Relaxed structures: Fm-3m KBr(110) on Fm-3m Mg2Sn(110)

1 cell of KBr(110) on 1 of Mg2Sn(110), with [1-10] along [1-10]; the film is strained by +2.9% and +2.9% in the plane and −2.0% along its normal. The learned potential PET-MAD placed the film on the substrate, for up to three pairs of terminations. DFT then relaxed up to 6 Å on each side of the interface, with the rest of the substrate held and the rest of the film rigid, and the same atoms of each slab alone.

The interface (8 Br, 8 K, 20 Mg and 10 Sn atoms), relaxed in r2SCAN+rVV10:
46
Lattice="4.7641 0 0 0 6.7374 0 0 0 53.76" pbc="T T F"
Sn 2.385 3.37 6.865
Mg 0.003 1.825 7.149
Mg 0.003 4.908 7.151
Mg 2.383 1.732 9.333
Mg 2.385 5.004 9.33
Sn 4.763 0 9.36
Mg 0 1.684 11.756
Sn 2.382 3.369 11.756
Mg 0 5.053 11.756
Sn 0 0 14.138
Mg 2.382 1.684 14.138
Mg 2.382 5.053 14.138
Mg 0 1.684 16.52
Sn 2.382 3.369 16.52
Mg 0 5.053 16.52
Sn 0 0 18.902
Mg 2.382 1.684 18.902
Mg 2.382 5.053 18.902
Mg 0 1.684 21.284
Sn 2.382 3.369 21.284
Mg 0 5.053 21.284
Sn 0 0 23.666
Mg 2.382 1.684 23.666
Mg 2.382 5.053 23.666
Mg 4.756 1.641 26.098
Sn 2.374 3.368 26.053
Mg 4.756 5.095 26.097
Mg 2.371 1.633 28.316
Mg 2.371 5.11 28.308
Sn 4.751 0 28.573
Br 2.358 3.365 30.667
K 2.346 6.732 31.367
K 4.729 3.367 33.123
Br 4.726 6.736 33.46
Br 2.343 3.368 35.581
K 2.343 6.737 35.581
K 4.725 3.368 37.849
Br 4.725 6.737 37.849
Br 2.343 3.368 40.118
K 2.343 6.737 40.118
K 4.725 3.368 42.387
Br 4.725 6.737 42.387
K 2.348 0.001 44.711
Br 2.342 3.369 44.678
K 4.722 3.365 46.814
Br 4.734 6.734 46.879

The strained slab of Fm-3m KBr(110) alone (8 Br and 8 K atoms), relaxed in r2SCAN+rVV10:
16
Lattice="4.7641 0 0 0 6.7374 0 0 0 30.24" pbc="T T F"
Br 2.329 3.367 7.219
K 2.324 6.73 7.291
K 4.709 3.367 9.39
Br 4.705 6.736 9.433
K 2.325 0 11.722
Br 2.325 3.369 11.722
Br 4.707 0 13.991
K 4.707 3.369 13.991
K 2.325 0 16.259
Br 2.325 3.369 16.259
Br 4.707 0 18.528
K 4.707 3.369 18.528
Br 2.324 3.37 20.82
K 2.329 0.002 20.852
K 4.704 3.365 22.955
Br 4.715 6.735 23.021
